Relaxed structures: amorphous SiO2/HfO2 with an oxide layer of 50% Tc and 50% Ti

Each slab has the added oxide between SiO2 below and HfO2 above. Learned potentials melted, quenched and relaxed it. DFT then relaxed only its middle, for up to 12 steps.

A slab (Hf24O118Si24Tc4Ti4), relaxed in r2SCAN:
174
Lattice="10.5 0 0 0 10.5 0 0 0 31" pbc="T T F"
O 2.17 0.05 5.408
O 4.675 0.869 5.433
O 9.89 1.242 5.367
O 7.197 1.579 5.61
O 4.207 8.718 5.77
O 5.341 3.475 5.888
Si 3.661 10.243 6.038
Si 0.76 0.581 6.061
O 4.379 6.017 6.147
Si 5.706 1.906 6.153
O 2.787 3.875 6.25
Si 8.631 1.666 6.361
Si 4.265 4.461 6.602
Si 4.683 7.5 6.76
O 0.191 9.733 6.767
O 8.65 3.185 6.95
O 0.354 4.46 6.918
O 1.183 1.843 6.986
O 6.298 7.531 7.022
Si 1.56 3.396 7.197
O 8.454 5.859 7.324
O 8.646 0.603 7.603
Si 9.352 4.511 7.553
O 3.704 10.429 7.663
O 5.608 1.663 7.77
Si 7.62 7.162 7.909
O 8.622 8.437 7.906
Si 9.533 9.768 7.91
O 3.813 7.754 8.116
O 4.452 4.374 8.226
Si 4.726 0.668 8.693
O 2.054 3.38 8.742
O 9.582 4.357 9.149
Si 3.232 4.328 9.312
O 2.59 5.806 9.323
O 10.355 9.937 9.299
O 7.131 6.825 9.456
Si 3.346 7.206 9.547
O 5.748 10.174 9.462
O 3.857 1.422 9.821
O 10.463 6.687 10.166
Si 10.022 5.15 10.446
O 4.665 7.058 10.436
O 2.25 8.054 10.381
O 3.781 4.04 10.783
Si 6.232 7.125 10.797
Si 0.292 10.258 10.824
O 1.797 0.345 11.029
Si 5.963 10.065 11.082
O 0.761 4.369 11.174
Si 0.926 7.525 11.186
Si 3.315 0.845 11.251
O 9.699 0.775 11.393
O 6.589 8.608 11.35
O 8.826 5.163 11.537
O 7.01 0.689 11.605
O 0.202 8.875 11.673
O 4.447 10.244 11.7
O 6.34 6.132 12.065
Si 8.42 1.153 12.283
Si 3.707 3.597 12.331
O 3.371 2.02 12.358
O 8.493 2.748 12.442
O 1.227 6.565 12.474
Si 1.096 4.945 12.67
Si 8.824 4.254 12.883
O 5.133 3.957 12.992
O 2.516 4.358 13.148
Si 6.108 5.208 13.366
O 10.302 4.495 13.576
O 8.549 0.511 13.759
O 7.583 4.693 13.816
O 5.601 8.911 14.232
O 5.467 5.907 14.69
O 3.489 0.162 14.942
O 3.196 7.89 14.979
Tc 4.275 9.151 15.234
O 6.072 0.941 15.332
Ti 7.882 0.786 15.413
O 1.164 1.676 15.414
O 8.393 6.346 15.792
O 4.857 3.366 16.172
O 8.405 2.242 16.357
O 2.866 4.947 16.505
Hf 4.983 5.365 16.483
O 8.265 9.87 16.454
Ti 5.022 1.699 16.586
O 1.373 9.709 16.648
O 0.736 6.566 16.675
Tc 1.648 0.863 16.789
O 4.74 9.192 16.973
O 3.3 1.221 17.356
O 6.721 4.59 17.402
Tc 8.014 6.1 17.38
O 3.775 6.783 17.525
O 6.27 6.921 17.472
Tc 1.948 5.969 17.64
O 9.04 4.768 17.906
O 0.652 1.425 18.103
O 6.102 1.609 18.095
Hf 8.002 2.87 18.188
O 8.667 7.496 18.232
Hf 8.257 9.621 18.364
O 1.304 4.655 18.64
Hf 4.969 8.034 18.739
O 8.554 1.008 19.014
O 1.908 7.227 19
O 6.487 9.38 19.182
O 9.992 9.47 19.362
O 4.095 9.62 19.814
O 4.266 2.531 19.902
O 9.489 3.052 19.874
O 6.9 3.475 19.861
Hf 5.394 0.865 19.971
O 4.685 6.296 19.984
Hf 10.466 0.944 20.123
O 10.245 6.046 20.195
O 7.278 6.271 20.23
Ti 0.468 4.238 20.416
Hf 0.469 8.03 20.375
O 1.375 2.437 20.642
Ti 6.124 4.913 20.65
O 1.352 10.067 20.833
O 6.732 1.274 21.31
O 2.069 4.728 21.296
Hf 3.181 2.851 21.455
Hf 8.132 2.647 21.563
Hf 8.721 6.095 21.583
Hf 3.406 6.294 21.568
O 1.999 7.741 21.623
Hf 3.129 9.549 21.605
O 4.05 0.914 21.879
O 9.593 1.208 21.883
O 9.671 7.857 21.929
O 9.827 4.368 22.011
O 4.553 4.498 21.951
O 7.232 4.541 22.07
O 4.466 8 22.074
O 3.276 2.716 23.671
O 8.527 2.71 23.667
O 3.269 6.225 23.675
O 8.52 6.22 23.668
O 3.267 9.723 23.672
O 8.517 9.72 23.665
O 0.554 2.717 23.859
O 5.803 2.718 23.859
O 0.547 6.22 23.866
O 5.795 6.221 23.869
O 0.545 9.721 23.866
O 5.794 9.719 23.867
Hf 4.682 0.97 24.154
Hf 9.932 0.97 24.151
Hf 4.687 4.467 24.155
Hf 9.938 4.465 24.15
Hf 4.68 7.971 24.16
Hf 9.932 7.97 24.152
Hf 2.019 2.718 25.253
Hf 7.271 2.715 25.25
Hf 2.018 6.22 25.257
Hf 7.27 6.218 25.252
Hf 2.015 9.721 25.256
Hf 7.268 9.718 25.252
O 3.31 0.97 25.628
O 8.561 0.965 25.625
O 3.314 4.469 25.624
O 8.565 4.464 25.618
O 3.309 7.975 25.632
O 8.561 7.97 25.622
O 0.868 0.973 25.681
O 6.12 0.971 25.68
O 0.874 4.467 25.679
O 6.126 4.466 25.68
O 0.868 7.97 25.679
O 6.121 7.969 25.682

A slab (Hf24O118Si24Tc4Ti4), relaxed in r2SCAN:
174
Lattice="10.5 0 0 0 10.5 0 0 0 31" pbc="T T F"
O 2.688 8.373 5.349
O 8.114 7.74 5.446
O 5.634 8.903 5.389
O 8.917 5.226 5.681
O 0.233 7.231 5.671
O 9.83 2.774 5.894
O 2.514 5.866 6.019
O 7.098 3.295 6.098
Si 9.237 6.753 6.109
Si 4.132 8.754 6.051
O 1.936 1.716 6.169
Si 1.753 7.309 6.197
Si 7.04 8.724 6.193
O 4.945 4.82 6.34
O 4.581 2.198 6.359
Si 8.638 3.799 6.395
O 7.721 10.191 6.412
Si 0.407 1.832 6.721
O 3.812 10.216 6.659
O 10.269 0.332 6.765
Si 5.612 3.394 6.763
Si 3.354 1.25 6.87
Si 3.883 5.871 6.914
O 4.424 7.41 6.939
Si 8.854 0.055 7.525
O 9.16 6.843 7.732
O 6.888 8.104 7.715
O 1.863 7.658 7.816
O 8.757 3.938 8.021
O 0.353 2.418 8.259
O 3.043 1.366 8.439
O 8.46 1.379 8.375
O 5.71 3.415 8.367
O 3.432 5.638 8.469
Si 8.254 7.881 8.586
O 9.001 9.326 8.569
Si 9.342 2.672 8.853
Si 2.546 6.866 9.094
Si 5.261 3.568 9.889
Si 3.068 1.651 10
O 1.316 6.278 9.974
O 8.024 7.34 10.077
O 3.462 7.743 10.149
O 3.709 3.142 10.189
O 9.264 2.898 10.443
O 5.582 5.06 10.442
O 4.05 0.574 10.709
O 1.624 1.424 10.727
O 6.197 2.53 10.716
O 0.178 8.564 10.717
O 9.121 0.403 11.212
Si 0.745 7.107 11.238
Si 8.434 7.095 11.636
Si 9.848 9.547 11.731
Si 9.184 1.951 11.762
O 9.9 6.359 11.796
Si 3.564 7.725 11.804
Si 5.79 5.482 12.001
Si 4.113 0.319 12.308
Si 1.281 1.054 12.296
Si 6.283 2.504 12.332
O 7.225 6.225 12.265
O 4.594 6.554 12.328
O 2.018 7.351 12.252
O 8.68 8.569 12.337
O 4.075 9.173 12.419
O 0.066 2.109 12.645
O 0.573 10.12 12.649
O 7.87 2.28 12.665
O 5.797 4.026 12.814
O 5.378 1.228 12.862
O 2.752 0.972 12.994
O 4.13 0.926 15.483
O 4.955 8.965 15.779
O 1.436 1.502 15.856
O 1.956 4.322 15.974
O 3.623 6.516 15.977
O 7.077 7.375 16.229
O 10.201 6.918 16.344
O 4.773 3.892 16.355
Tc 3.378 4.978 16.599
Tc 2.947 0.975 16.655
Tc 6.168 8.628 16.876
Ti 10.378 1.671 17.033
O 9.655 0.062 17.233
O 9.008 2.843 17.198
O 7.093 10.102 17.18
O 2.763 9.936 17.279
O 3.542 2.031 17.925
Tc 10.098 6.796 17.995
O 8.674 5.651 18.209
Ti 5.077 3.353 18.286
O 3.401 4.929 18.328
O 8.621 8.207 18.444
O 0.769 1.764 18.517
O 6.397 2.167 18.535
O 0.715 5.511 18.461
O 0.608 8.172 18.54
O 5.515 8.256 18.458
Ti 8.572 9.917 18.55
Hf 8.152 3.791 18.676
O 6.236 4.743 18.651
O 9.688 3.605 20.042
O 7.288 10.291 20.101
O 9.816 10.329 20.087
O 4.68 3.282 20.177
O 4.762 10.338 20.335
O 1.799 3.337 20.45
O 4.683 6.775 20.399
O 9.918 6.784 20.372
O 1.85 10.332 20.427
Hf 0.686 1.569 20.53
O 1.905 6.839 20.461
O 7.15 6.821 20.471
Hf 5.908 1.503 20.626
O 7.295 3.348 20.615
Hf 0.686 5.108 20.619
Hf 5.803 8.502 20.59
Hf 0.69 8.557 20.638
Hf 5.904 5.169 20.724
Hf 8.515 10.355 21.827
O 9.592 1.75 21.868
Hf 3.249 3.312 21.87
Ti 8.655 3.47 21.928
Hf 3.295 6.808 21.89
Hf 8.545 6.867 21.875
Hf 3.307 10.336 21.856
O 4.413 1.624 22.049
O 9.697 8.652 22.047
O 4.427 4.987 22.118
O 9.706 4.981 22.134
O 4.422 8.579 22.089
O 7.16 8.664 22.246
O 7.069 1.35 22.279
O 1.889 1.57 22.303
O 1.906 5.08 22.322
O 7.215 5.094 22.349
O 1.927 8.583 22.322
O 3.063 3.33 23.974
O 8.314 3.322 23.976
O 3.069 6.822 23.974
O 8.318 6.825 23.973
O 3.068 10.32 23.976
O 8.317 10.322 23.975
O 0.538 3.323 24.171
O 5.788 3.324 24.17
O 0.544 6.825 24.165
O 5.793 6.825 24.173
O 0.541 10.324 24.171
O 5.792 10.322 24.167
Hf 1.654 1.574 24.46
Hf 6.905 1.574 24.459
Hf 1.657 5.074 24.457
Hf 6.905 5.074 24.459
Hf 1.66 8.575 24.459
Hf 6.91 8.574 24.46
Hf 4.318 3.324 25.557
Hf 9.568 3.322 25.559
Hf 4.322 6.823 25.559
Hf 9.575 6.823 25.555
Hf 4.325 10.322 25.558
Hf 9.572 10.321 25.559
O 3.028 1.579 25.928
O 8.277 1.574 25.932
O 3.025 5.077 25.934
O 8.278 5.076 25.93
O 3.033 8.573 25.933
O 8.284 8.575 25.933
O 0.218 1.572 25.986
O 5.468 1.572 25.982
O 0.219 5.074 25.981
O 5.467 5.072 25.984
O 0.225 8.572 25.982
O 5.474 8.575 25.985

A slab (Hf24O118Si24Tc4Ti4), relaxed in r2SCAN:
174
Lattice="10.5 0 0 0 10.5 0 0 0 31" pbc="T T F"
O 8.064 9.692 5.349
O 6.904 7.275 5.591
O 8.141 2.042 5.791
O 1.685 6.778 5.86
O 9.667 7.594 5.865
O 1.143 9.414 5.854
O 4.306 6.373 5.987
Si 8.178 8.204 6.055
O 1.596 1.596 6.168
O 2.412 4.269 6.229
Si 8.206 0.493 6.344
Si 0.683 7.931 6.388
O 10.346 3.455 6.543
Si 2.838 5.842 6.514
Si 5.647 7.048 6.643
Si 0.858 0.258 6.736
Si 1.409 3.101 6.801
O 9.749 0.4 6.858
Si 8.802 3.103 6.867
O 8.108 4.556 7.042
O 6.993 0.261 7.439
O 5.395 8.51 7.372
O 7.948 8.412 7.675
O 6.148 6.028 7.791
O 0.767 7.976 8.019
O 2.857 6.079 8.108
Si 6.639 9.309 8.108
O 8.52 2.298 8.264
O 1.36 10.481 8.259
O 1.627 2.932 8.388
Si 7.375 5.182 8.359
O 8.675 5.917 9.063
Si 0.899 9.18 9.109
O 6.852 3.969 9.293
Si 7.587 2.51 9.689
Si 2.47 5.883 9.653
O 6.327 9.513 9.688
O 0.939 6.395 9.842
O 5.996 1.787 9.895
Si 1.343 3.339 9.89
O 9.995 9.079 9.936
O 10.424 4.149 10.032
Si 9.956 5.745 10.032
O 2.543 4.366 10.211
O 2.013 9.1 10.343
O 8.137 0.919 10.369
Si 6.625 0.425 10.456
O 3.411 6.609 10.739
O 1.589 2.051 10.838
O 8.205 3.236 11.1
O 9.43 6.735 11.254
Si 9.69 8.336 11.345
O 5.957 0.085 12.044
Si 1.891 9.12 11.979
O 8.388 9.06 11.998
Si 2.265 1.737 12.274
Si 3.168 6.462 12.344
O 3.902 1.877 12.44
O 6.325 7.313 12.409
O 0.407 8.607 12.378
Si 8.43 3.899 12.489
O 2.038 0.145 12.563
O 9.938 4.516 12.627
O 2.917 8.054 12.721
O 1.883 5.547 12.818
O 7.187 4.865 12.944
Ti 6.867 8.932 12.857
O 4.464 5.699 12.987
Si 5.108 1.081 13.158
O 1.577 2.879 13.244
Si 6.04 5.969 13.293
Si 0.891 4.37 13.36
O 8.616 2.708 13.632
O 6.246 2.03 13.815
O 4.621 0.083 14.333
O 7.276 8.823 14.567
O 0.499 4.593 14.928
O 6.146 6.338 14.876
Tc 7.765 1.948 15.037
O 8.986 0.848 15.386
O 5.229 4.013 15.741
O 8.866 6.596 15.734
O 3.679 6.295 15.857
Ti 7.346 7.639 16.012
O 6.544 0.862 16.058
O 7.872 3.23 16.116
Ti 4.757 0.089 16.224
Ti 10.125 5.456 16.242
O 2.163 8.983 16.342
Tc 4.994 5.482 16.521
O 2.885 0.94 16.588
O 5.357 9.052 16.686
O 1.128 6.501 16.867
O 1.389 3.185 17.004
O 6.325 6.446 17.238
O 7.982 8.734 17.298
Tc 1.88 7.902 17.578
Tc 1.936 1.802 17.763
O 9.71 4.712 17.806
Hf 7.091 10.426 17.905
O 5.161 0.747 18.065
O 4.359 4.917 18.134
O 0.678 0.748 18.331
O 3.396 7.597 18.342
O 8.252 1.233 18.695
O 0.756 8.634 18.662
O 3.138 2.178 18.958
O 0.686 2.878 19.685
Hf 10.081 4.619 19.733
O 6.433 9.619 19.731
O 0.882 6.265 19.754
O 6.067 6.37 19.827
O 5.625 2.924 20.013
Hf 4.841 8.154 19.983
Hf 4.605 0.95 20.098
Hf 9.726 1.329 20.093
Hf 4.778 4.772 20.112
O 3.704 9.688 20.075
O 9.309 9.783 20.203
O 8.838 6.17 20.292
Hf 10.005 7.907 20.382
O 8.678 3.349 20.461
O 3.746 6.736 20.853
O 3.054 4.369 21.023
O 3.356 1.571 21.448
Hf 7.058 2.713 21.43
Hf 1.829 2.699 21.458
Hf 1.957 6.146 21.459
Hf 7.218 6.49 21.461
Hf 7.53 9.835 21.479
O 8.367 1.148 21.63
O 5.927 0.927 21.761
O 0.463 1.268 21.797
O 0.591 4.576 21.846
O 6.154 4.652 21.843
O 0.752 7.847 21.848
O 5.918 8.133 21.813
O 8.481 8.068 21.806
O 1.815 2.824 23.538
O 7.071 2.82 23.546
O 1.82 6.319 23.538
O 7.07 6.314 23.543
O 1.815 9.817 23.537
O 7.065 9.823 23.545
O 4.541 2.82 23.731
O 9.791 2.824 23.742
O 4.543 6.32 23.739
O 9.792 6.323 23.735
O 4.539 9.822 23.74
O 9.785 9.82 23.729
Hf 0.401 1.07 24.018
Hf 5.656 1.072 24.029
Hf 0.406 4.574 24.023
Hf 5.657 4.569 24.026
Hf 0.405 8.073 24.02
Hf 5.653 8.071 24.026
Hf 3.067 2.819 25.122
Hf 8.319 2.821 25.133
Hf 3.067 6.319 25.125
Hf 8.321 6.32 25.127
Hf 3.064 9.819 25.124
Hf 8.319 9.819 25.126
O 1.768 1.07 25.49
O 7.021 1.074 25.505
O 9.463 1.065 25.546
O 1.77 4.575 25.5
O 4.212 4.566 25.545
O 7.022 4.57 25.504
O 1.772 8.072 25.495
O 7.024 8.069 25.496
O 9.466 8.072 25.547
O 4.21 1.074 25.55
O 9.465 4.575 25.551
O 4.213 8.069 25.55

A slab (Hf24O118Si24Tc4Ti4), relaxed in r2SCAN:
174
Lattice="10.5 0 0 0 10.5 0 0 0 31" pbc="T T F"
O 3.106 8.949 5.369
O 0.48 10.253 5.398
O 5.95 8.423 5.52
O 4.925 0.256 5.849
Si 4.584 9.181 6.047
O 8.492 9.428 5.957
O 8.967 1.576 6.098
Si 1.683 9.349 6.092
O 7.892 6.78 6.195
Si 9.61 0.079 6.276
Si 7.364 8.308 6.364
O 0.907 7.991 6.485
O 6.48 2.259 6.613
O 8.209 4.13 6.788
O 10.202 5.732 6.908
Si 8.014 2.541 7.02
Si 5.309 1.259 7.054
Si 8.597 5.654 7.139
O 3.987 2.076 7.422
O 2.145 10.183 7.404
Si 0.682 6.831 7.564
O 4.511 8.769 7.641
O 10.131 0.107 7.834
O 2.105 6.207 7.935
O 7.072 8.589 7.948
O 5.833 0.377 8.316
Si 1.116 0.447 8.397
O 1.533 2.036 8.382
O 8.243 2.182 8.592
Si 3.064 2.583 8.62
Si 5.747 9.278 8.586
O 3.358 4.165 8.688
O 8.265 6.064 8.689
O 0.012 7.313 8.968
Si 2.675 5.5 9.255
O 5.967 3.905 9.359
Si 9.15 6.987 9.809
O 1.327 10.246 9.792
O 3.874 2.036 9.996
O 3.725 6.337 10.118
O 5.393 9.056 10.128
Si 8.386 1.976 10.178
O 1.6 4.806 10.302
O 9.143 0.6 10.467
Tc 5.424 2.88 10.552
O 8.786 8.438 10.561
O 6.822 1.756 10.787
O 8.963 3.311 10.845
O 9.333 5.948 11.009
O 1.876 7.819 11.105
Si 1.663 9.426 11.133
Si 9.242 9.779 11.451
O 3.148 9.979 11.502
Si 3.139 6.885 11.557
Si 4.613 9.237 11.556
Si 9.297 4.573 11.844
O 5.17 3.746 11.948
Si 1.757 4.417 11.91
O 0.288 9.635 11.965
O 4.33 7.758 12.165
O 2.533 3.037 12.26
O 0.259 4.329 12.481
O 2.624 5.674 12.47
O 5.543 10.056 12.529
O 8.379 10.207 12.741
O 8.207 4.74 13.004
O 8.091 2.304 13.62
O 4.066 1.234 13.703
Si 2.862 2.34 13.748
Si 8.118 0.716 14.023
Si 5.157 0.042 14.059
O 1.428 1.678 14.15
Si 7.8 3.779 14.269
O 6.643 0.419 14.597
O 3.288 3.507 14.742
O 6.283 4.037 14.688
O 3.814 6.373 14.796
O 4.558 9.342 14.95
O 9.313 0.592 15.087
O 0.812 9.356 15.058
O 8.799 8.258 15.27
Ti 0.584 0.874 15.532
O 8.748 4.151 15.558
Hf 4.632 4.687 15.569
O 0.51 6.658 15.627
Ti 4.308 7.658 15.896
Tc 10.351 8.173 15.916
O 2.399 0.32 16.235
O 4.981 1.447 16.269
O 5.516 6.464 16.64
O 0.414 1.88 16.984
O 8.509 6.431 17.079
Tc 3.815 0.643 17.179
Tc 8.673 4.783 17.355
O 3.289 7.356 17.373
O 4.185 4.333 17.465
O 10.447 8.688 17.599
O 7.241 3.829 17.665
O 10.277 4.304 17.779
O 4.392 9.642 17.773
Ti 4.389 6.1 18.256
O 3.366 1.743 18.398
Ti 0.233 2.465 18.78
O 8.434 5.165 19.346
O 2.962 5.486 19.369
O 5.235 7.399 19.432
O 0.295 0.831 19.517
O 5.54 2.349 19.59
O 9.008 2.576 19.567
O 5.499 4.874 19.621
O 2.232 10.087 19.598
O 8.722 10.111 19.587
O 1.702 3.029 19.709
Hf 3.783 3.506 19.704
Hf 0.242 9.175 19.695
Hf 7.184 3.507 19.918
O 5.545 9.925 19.917
O 9.291 7.739 20.148
Hf 3.683 8.816 20.117
O 1.649 7.739 20.173
Hf 7.294 8.854 20.155
Hf 9.083 1.032 21.127
Hf 1.843 1.063 21.14
Hf 2.111 6.068 21.144
Hf 8.897 6.064 21.117
Hf 5.458 0.983 21.188
O 3.651 2.053 21.19
Hf 5.43 6.148 21.217
O 7.271 2.037 21.364
O 7.12 7.272 21.382
O 0.241 5.308 21.49
O 3.782 7.327 21.532
O 3.752 4.697 21.607
O 7.23 4.735 21.607
O 0.219 9.952 21.603
O 0.207 2.076 21.743
O 7.318 10.036 21.71
O 3.725 10.072 21.682
O 1.984 0.697 23.292
O 5.485 0.697 23.295
O 8.985 0.698 23.295
O 1.986 5.949 23.301
O 5.485 5.945 23.298
O 8.988 5.949 23.298
O 1.988 3.422 23.49
O 5.487 3.418 23.492
O 8.988 3.422 23.495
O 1.988 8.67 23.493
O 5.488 8.668 23.49
O 8.986 8.67 23.492
Hf 0.237 4.537 23.783
Hf 3.738 4.535 23.78
Hf 7.238 4.534 23.78
Hf 0.236 9.785 23.776
Hf 3.739 9.783 23.775
Hf 7.238 9.785 23.778
Hf 1.987 1.947 24.878
Hf 5.486 1.946 24.881
Hf 8.987 1.947 24.881
Hf 1.986 7.199 24.886
Hf 5.487 7.197 24.882
Hf 8.986 7.198 24.882
O 0.237 0.652 25.248
O 3.737 0.651 25.246
O 7.238 0.651 25.252
O 0.24 3.092 25.305
O 3.737 3.093 25.305
O 7.236 3.092 25.307
O 0.236 5.903 25.256
O 3.739 5.902 25.254
O 7.237 5.902 25.251
O 0.236 8.345 25.305
O 3.738 8.344 25.306
O 7.235 8.343 25.306

A slab (Hf24O118Si24Tc4Ti4), relaxed in r2SCAN:
174
Lattice="10.5 0 0 0 10.5 0 0 0 31" pbc="T T F"
O 5.563 3.87 5.372
O 8.309 4.967 5.386
O 2.836 3.386 5.607
O 0.028 6.51 5.646
O 0.514 9.245 5.762
O 0.252 3.848 5.87
O 1.137 1.319 6.064
Si 7.028 4.199 6.074
Si 9.777 5.136 6.108
Si 4.324 3.213 6.248
O 6.629 0.207 6.267
O 9.182 0.542 6.286
O 7.637 2.713 6.282
Si 1.472 2.885 6.343
O 4.456 1.588 6.377
O 4.326 9.26 6.426
Si 0.607 7.782 6.476
Si 0.201 0.11 6.597
Si 5.103 0.162 6.819
Si 7.81 1.194 6.782
O 2.194 7.564 6.794
O 6.644 5.121 7.369
Si 3.623 8.075 7.365
O 4.559 6.758 7.578
O 4.365 4.037 7.671
O 9.522 5.233 7.696
O 10.154 7.907 7.799
O 1.792 2.909 7.935
Si 5.218 5.362 8.137
O 0.399 10.289 8.218
O 5.194 0.178 8.426
O 7.838 1.337 8.384
O 3.38 8.829 8.79
Si 10.381 8.952 9.031
Si 9.368 4.692 9.189
O 8.052 3.794 9.392
Si 1.552 3.253 9.465
Si 4.47 9.775 9.534
O 0.013 3.655 9.621
Si 7.81 2.225 9.749
O 5.408 5.607 9.717
O 2.416 4.545 9.941
O 9.005 9.219 9.871
O 9.451 5.997 10.114
O 0.759 8.054 10.098
O 5.534 8.793 10.243
O 1.832 2.054 10.514
O 6.361 2.29 10.469
O 3.896 0.274 10.649
O 8.821 1.669 10.9
Si 10.483 6.888 10.98
Si 5.088 5.771 11.299
Si 2.332 5.066 11.486
Si 8.901 9.066 11.507
O 3.545 6.106 11.651
O 1.006 5.936 11.755
Si 5.9 8.614 11.806
O 5.273 4.293 11.902
Si 6.061 2.893 11.952
O 5.901 6.993 12.026
O 9.506 7.655 12.011
O 7.384 9.214 12.024
Si 1.824 2.208 12.146
O 9.896 10.168 12.125
Si 4.188 0.487 12.229
Si 9.476 1.209 12.32
O 2.324 3.742 12.442
O 5.206 1.688 12.622
O 0.302 2.069 12.671
O 4.851 9.542 12.69
O 2.751 1.03 12.796
O 7.356 3.298 12.841
O 8.528 1.179 13.644
O 9.695 5.634 13.894
O 7.797 7.497 14.415
Ti 7.824 2.63 14.487
Tc 8.539 6.12 14.984
O 7.295 4.875 15.101
O 4.192 4.641 15.322
O 3.712 7.688 15.251
O 1.723 2.84 15.379
O 6.322 2.475 15.481
O 9.341 3.121 15.46
O 9.376 9.437 15.452
O 5.89 9.094 15.966
Ti 0.266 2.412 16.3
Hf 5.783 4.1 16.433
Hf 2.639 4.298 16.383
O 9.298 6.482 16.544
Tc 4.81 7.93 16.478
O 1.735 6.035 16.748
O 5.651 6.448 16.806
O 0.273 0.696 17.029
O 8.243 0.865 16.98
Tc 9.284 10.024 17.005
O 0.836 3.51 17.685
O 4.091 3.732 17.732
O 7.272 3.936 17.809
O 8.079 8.909 17.804
Hf 0.362 6.752 17.871
O 3.923 8.561 17.948
O 0.234 8.815 17.904
O 10.067 5.387 19.252
O 1.704 7.508 19.377
O 2.361 2.253 19.54
O 5.91 7.691 19.493
O 5.643 2.365 19.629
O 2.355 4.886 19.591
O 5.82 10.091 19.564
O 9.325 2.72 19.742
Hf 7.346 3.546 19.68
Hf 0.637 3.635 19.683
O 5.702 4.92 19.651
O 9.407 7.734 19.664
Ti 4.441 8.806 19.728
O 9.392 10.248 19.653
O 2.348 10.279 19.663
Hf 4.048 3.672 19.786
Hf 7.645 8.854 19.822
Ti 0.432 8.823 19.948
Tc 2.33 0.969 20.925
Hf 2.227 6.296 21.035
Hf 5.815 6.282 21.043
O 3.985 7.423 20.976
Hf 5.798 0.945 21.053
Hf 9.268 1.125 21.061
Hf 9.375 6.239 21.066
O 0.785 2.011 21.262
O 7.487 2.066 21.263
O 7.701 4.855 21.333
O 7.59 7.365 21.274
O 3.834 2 21.367
O 4.004 10.076 21.414
O 0.554 4.828 21.511
O 4.042 4.883 21.535
O 0.53 7.492 21.478
O 0.764 10.121 21.459
O 7.565 10.107 21.485
O 2.321 0.743 23.134
O 5.825 0.74 23.133
O 9.324 0.744 23.134
O 2.329 5.993 23.147
O 5.828 5.992 23.147
O 9.331 5.997 23.153
O 2.325 3.466 23.338
O 5.827 3.465 23.336
O 9.327 3.469 23.342
O 2.329 8.713 23.331
O 5.827 8.711 23.331
O 9.328 8.716 23.339
Hf 0.578 4.584 23.635
Hf 4.077 4.581 23.627
Hf 7.577 4.583 23.632
Hf 0.579 9.831 23.615
Hf 4.078 9.829 23.613
Hf 7.576 9.829 23.617
Hf 2.324 1.991 24.722
Hf 5.825 1.991 24.72
Hf 9.324 1.991 24.723
Hf 2.33 7.247 24.729
Hf 5.828 7.245 24.73
Hf 9.33 7.248 24.735
O 0.572 0.696 25.09
O 4.075 0.698 25.085
O 7.574 0.696 25.09
O 4.08 5.95 25.102
O 7.578 5.95 25.107
O 0.585 5.95 25.11
O 0.582 8.394 25.149
O 4.079 8.395 25.15
O 0.575 3.138 25.156
O 4.075 3.139 25.151
O 7.574 3.138 25.155
O 7.576 8.393 25.151
